Relaxed point defects in Pb3Zr2TiO9 (P3m1)

Each is one defect in a periodic cell, named by the atoms that it adds and removes. Nearby atoms may have rearranged, and its site needn't be the most stable one. Unless it was free, the lattice is the bulk crystal's, which may come from another functional.

Tl in place of one Pb atom (O54Pb17Ti6TlZr12, charge +1), loosely relaxed in r2SCAN:
90
Lattice="8.6811 5.012 0 0 10.024 0 0 0 14.4025" pbc="T T T"
Pb 2.842 5.007 0.034
Pb 8.635 5.058 0.037
Pb 5.775 10.043 0.034
O 4.264 7.338 0.528
O 1.343 7.65 0.536
O 3.091 10.036 0.545
O 1.305 2.282 0.573
O 4.202 2.703 0.613
O 0.266 4.982 0.576
O 6.047 5.031 0.608
O 7.122 7.726 0.558
O 7.133 12.295 0.615
Ti 0.048 6.695 1.473
Ti 5.744 6.733 1.458
Ti 2.869 11.647 1.469
Tl 0.002 3.345 2.344
Pb 2.894 8.342 2.481
Pb 5.797 13.365 2.46
O 5.487 8.254 2.832
O 8.431 13.232 2.849
O 2.313 3.259 2.877
O 4.604 5.671 2.859
O 1.529 6.158 2.855
O 7.505 6.416 2.896
O 7.61 10.378 2.886
O 1.724 10.626 2.865
O 4.397 11.176 2.859
Zr 2.902 5.032 3.852
Zr 0.047 10.01 3.866
Zr 5.774 9.997 3.858
Pb 2.889 1.676 4.796
Pb 0.038 6.628 4.791
Pb 5.85 6.694 4.783
O 7.141 4.43 5.201
O 0.28 1.579 5.345
O 4.155 3.968 5.26
O 1.378 4.43 5.306
O 3.114 6.599 5.301
O 1.276 9.018 5.31
O 7.045 8.982 5.326
O 4.286 9.399 5.265
O 6.057 11.617 5.263
Zr 0.022 3.334 6.332
Zr 2.923 8.341 6.326
Zr 5.822 13.367 6.282
Pb 2.943 4.977 7.26
Pb 0.106 10.031 7.289
Pb 5.87 10.016 7.264
O 5.583 5.029 7.708
O 1.523 7.363 7.749
O 2.665 10.043 7.73
O 8.454 10.037 7.743
O 4.405 12.388 7.724
O 7.315 12.69 7.732
O 1.532 2.687 7.772
O 7.317 7.361 7.762
O 4.431 7.697 7.756
Ti 0.012 6.688 8.666
Ti 5.805 6.673 8.663
Ti 2.921 11.705 8.667
Pb 0.033 3.339 9.647
Pb 2.938 8.338 9.636
Pb 5.828 13.363 9.619
O 1.397 1.064 10.042
O 3.067 3.235 10.044
O 1.236 5.72 10.038
O 7.013 5.717 10.037
O 4.3 6.074 10.033
O 0.154 8.252 10.037
O 5.953 8.257 10.047
O 4.132 10.741 10.026
O 7.191 11.098 10.04
Zr 2.885 5.01 11.045
Zr 8.665 5.007 11.047
Zr 5.774 10.028 11.044
Pb 2.867 1.673 11.939
Pb 5.757 6.684 11.937
Pb 8.65 11.697 11.937
O 1.605 4.018 12.511
O 4.384 4.387 12.507
O 2.681 6.616 12.496
O 8.447 6.611 12.51
O 4.485 9.05 12.495
O 1.479 9.398 12.484
O 7.274 9.42 12.501
O 5.57 11.635 12.528
O 7.374 14.049 12.524
Zr 5.761 3.351 13.544
Zr 2.873 8.361 13.494
Zr 8.659 8.358 13.51

Tl in place of one Pb atom (O54Pb17Ti6TlZr12, atomic moments summing to 0.9 μB), loosely relaxed in r2SCAN:
90
Lattice="8.6811 5.012 0 0 10.024 0 0 0 14.4025" pbc="T T T"
Pb 2.855 5.017 0.032
Pb 8.643 5.041 0.034
Pb 5.767 10.044 0.035
O 1.376 2.305 0.518
O 0.212 5.044 0.517
O 7.101 7.657 0.507
O 4.25 2.658 0.574
O 5.985 5.01 0.572
O 4.232 7.333 0.555
O 1.354 7.685 0.556
O 3.109 10.014 0.559
O 7.142 12.359 0.575
Ti 0.014 6.685 1.458
Ti 5.773 6.701 1.453
Ti 2.879 11.679 1.46
Pb 5.788 13.357 2.439
Tl 0 3.338 2.481
Pb 2.893 8.34 2.452
O 2.637 3.229 2.846
O 1.493 6.104 2.843
O 5.556 8.247 2.832
O 1.683 10.69 2.848
O 4.556 5.697 2.865
O 7.297 6.136 2.852
O 7.477 10.674 2.853
O 4.392 11.115 2.86
O 8.478 13.259 2.855
Zr 2.894 5.011 3.842
Zr 0.027 10.025 3.845
Zr 5.797 10.002 3.844
Pb 0.027 6.679 4.748
Pb 5.806 6.672 4.744
Pb 2.922 11.684 4.75
O 0.225 1.586 5.322
O 4.177 4.013 5.303
O 1.404 4.394 5.302
O 7.185 4.392 5.274
O 3.105 6.604 5.309
O 1.288 9.035 5.315
O 7.068 9.028 5.317
O 4.298 9.395 5.289
O 6.01 11.616 5.304
Zr 0.02 3.335 6.323
Zr 2.918 8.344 6.323
Zr 5.814 13.362 6.313
Pb 2.94 4.984 7.239
Pb 0.061 10.013 7.245
Pb 5.845 10.016 7.244
O 5.587 5.024 7.743
O 8.477 10.038 7.749
O 1.53 2.671 7.769
O 1.522 7.371 7.761
O 7.308 7.371 7.761
O 4.424 7.688 7.771
O 2.686 10.036 7.75
O 4.411 12.384 7.753
O 7.315 12.692 7.764
Ti 0.014 6.685 8.675
Ti 5.801 6.679 8.673
Ti 2.91 11.698 8.675
Pb 0.023 3.341 9.642
Pb 2.924 8.35 9.641
Pb 5.82 13.364 9.632
O 1.236 5.721 10.047
O 7.025 5.72 10.044
O 4.306 6.077 10.049
O 4.133 10.735 10.041
O 7.198 11.09 10.049
O 1.41 1.069 10.054
O 3.072 3.239 10.051
O 0.171 8.251 10.051
O 5.966 8.25 10.057
Zr 2.886 5.013 11.048
Zr 5.774 10.026 11.05
Zr 8.671 5.008 11.05
Pb 2.854 1.681 11.952
Pb 5.775 6.693 11.953
Pb 8.657 11.683 11.951
O 1.595 4.02 12.499
O 4.374 4.384 12.502
O 2.671 6.612 12.511
O 8.46 6.621 12.503
O 4.498 9.037 12.509
O 1.485 9.412 12.502
O 7.28 9.409 12.493
O 5.579 11.628 12.515
O 7.38 14.06 12.514
Zr 5.768 3.349 13.531
Zr 2.877 8.36 13.514
Zr 8.661 8.36 13.54

Tl in place of one Pb atom (O54Pb17Ti6TlZr12, charge -1), loosely relaxed in r2SCAN:
90
Lattice="8.6811 5.012 0 0 10.024 0 0 0 14.4025" pbc="T T T"
Pb 2.904 4.946 0.016
Pb 5.745 10.049 0.016
Pb 0.067 10.057 0.021
O 1.434 2.502 0.531
O 4.344 2.508 0.527
O 2.889 10.012 0.532
O 0.019 5.005 0.573
O 5.771 5.005 0.573
O 1.446 7.531 0.574
O 4.344 7.533 0.573
O 7.249 7.5 0.569
O 7.22 12.515 0.577
Ti 0.003 6.673 1.485
Ti 5.789 6.681 1.483
Ti 2.905 11.692 1.528
Pb 0.039 3.305 2.4
Pb 2.893 8.37 2.402
Pb 5.785 13.348 2.398
O 1.486 0.868 2.733
O 2.885 3.291 2.727
O 4.299 10.888 2.729
O 1.363 5.922 2.859
O 4.424 5.918 2.857
O 7.13 5.887 2.859
O 5.804 8.244 2.854
O 7.334 10.907 2.857
O 8.664 13.258 2.856
Zr 2.894 4.98 3.825
Zr 0.026 10.037 3.826
Zr 5.764 10.036 3.826
Pb 5.784 6.688 4.714
Pb 8.676 11.692 4.715
Tl 2.895 1.671 4.995
O 7.289 4.208 5.315
O 1.487 4.273 5.317
O 4.298 4.273 5.316
O 2.893 6.619 5.314
O 8.618 6.599 5.319
O 1.343 9.181 5.318
O 4.443 9.175 5.318
O 7.179 9.222 5.314
O 5.849 11.612 5.317
Zr 0.004 3.339 6.31
Zr 5.776 3.337 6.307
Zr 2.888 8.362 6.308
Pb 8.634 4.992 7.184
Pb 2.883 5.06 7.18
Pb 5.812 10.013 7.18
O 1.442 2.511 7.787
O 5.813 5.005 7.776
O 1.466 7.502 7.779
O 4.331 7.506 7.777
O 7.235 7.53 7.779
O 2.906 10.009 7.786
O 8.673 10.02 7.778
O 4.359 12.531 7.79
O 7.243 12.549 7.778
Ti 0.001 6.683 8.677
Ti 5.788 6.683 8.676
Ti 2.895 11.693 8.682
Pb 0.007 3.341 9.599
Pb 2.9 8.357 9.606
Pb 5.788 13.361 9.608
O 2.901 3.23 10.061
O 1.352 5.894 10.063
O 4.441 5.893 10.056
O 7.146 5.907 10.061
O 0.013 8.241 10.061
O 5.785 8.243 10.059
O 1.546 10.912 10.061
O 4.249 10.913 10.067
O 7.331 10.916 10.06
Zr 2.898 5.011 11.05
Zr 0.003 10.023 11.049
Zr 5.789 10.024 11.05
Pb 0.005 6.684 11.919
Pb 5.79 6.679 11.916
Pb 2.901 11.693 11.924
O 0.003 1.603 12.503
O 1.51 4.208 12.504
O 4.288 4.211 12.507
O 2.898 6.603 12.506
O 1.392 9.223 12.505
O 4.405 9.219 12.508
O 7.171 9.226 12.504
O 5.794 11.625 12.508
O 7.306 14.238 12.505
Zr 2.895 8.341 13.524
Zr 8.677 8.358 13.526
Zr 5.804 13.37 13.526

One O vacancy (O53Pb18Ti6Zr12), relaxed in r2SCAN:
89
Lattice="-8.6811 -5.012 0 8.6811 -5.012 0 0 0 14.4025" pbc="T T T"
Pb 2.735 -4.927 0.044
Pb -3.038 -4.999 0.079
Pb 8.485 -5.001 0.054
O 1.416 -7.58 0.528
O 5.953 -4.901 0.478
O -1.433 -7.403 0.603
O -5.591 -4.996 0.612
O 0.166 -4.986 0.593
O -4.297 -2.541 0.619
O -1.412 -2.548 0.587
O 1.488 -2.466 0.596
O 4.358 -2.522 0.59
Ti 2.786 -8.324 1.428
Ti 5.783 -3.358 1.475
Ti 0.004 -3.298 1.498
Pb -0.114 -6.657 2.421
Pb 2.93 -1.773 2.458
Pb -3.049 -2.038 2.587
O 2.946 -6.742 2.765
O -1.363 -8.98 2.868
O -2.829 -6.691 2.856
O -6.948 -4.185 2.863
O -1.243 -4.156 2.889
O 4.537 -4.081 2.878
O 1.518 -4.004 2.893
O 0.074 -1.751 2.874
Zr -8.584 -4.988 3.849
Zr 2.968 -5.041 3.849
Zr -2.677 -5.079 4.016
Pb -5.431 -3.431 4.636
Pb 5.919 -3.423 4.725
Pb 0.226 -3.256 4.776
O -4.322 -5.717 5.182
O 4.351 -5.891 5.296
O 1.527 -5.695 5.292
O 7.316 -5.73 5.275
O 0.111 -8.438 5.358
O -1.48 -5.917 5.427
O 3.054 -3.406 5.357
O 1.39 -0.917 5.353
O -2.655 -3.439 5.456
Zr 0.182 -6.702 6.347
Zr -5.639 -6.643 6.338
Zr -2.757 -1.643 6.361
Pb -8.458 -4.993 7.235
Pb 3.116 -4.949 7.227
Pb -2.524 -4.902 7.427
O -1.366 -7.555 7.829
O -4.281 -7.46 7.787
O 1.504 -7.442 7.82
O -5.868 -4.99 7.778
O -0.095 -4.979 7.783
O 5.72 -4.982 7.774
O 1.518 -2.553 7.788
O -4.272 -2.537 7.807
O -1.387 -2.443 7.825
Ti -2.791 -8.327 8.699
Ti -5.679 -3.327 8.688
Ti 0.128 -3.309 8.722
Pb -5.61 -6.696 9.642
Pb 0.159 -6.72 9.66
Pb -2.748 -1.647 9.662
O 1.438 -9.005 10.092
O -2.884 -6.766 10.077
O 2.927 -6.77 10.085
O -4.518 -4.194 10.084
O 1.287 -4.185 10.085
O 7.059 -4.203 10.096
O -1.453 -4.009 10.079
O 4.343 -4.014 10.08
O 0.038 -1.76 10.085
Zr 0.01 -10.012 11.091
Zr -2.891 -4.993 11.093
Zr 2.902 -5 11.085
Pb 2.87 -8.326 11.93
Pb -0.069 -3.319 11.954
Pb 5.741 -3.338 11.951
O -0.164 -8.414 12.546
O 1.538 -5.868 12.549
O -7.244 -5.698 12.521
O -1.462 -5.7 12.496
O 4.321 -5.74 12.518
O -3 -3.389 12.538
O -4.237 -5.875 12.557
O 2.802 -3.392 12.554
O -1.341 -0.917 12.555
Zr -0.059 -6.653 13.529
Zr 5.734 -6.671 13.588
Zr -5.826 -6.643 13.554
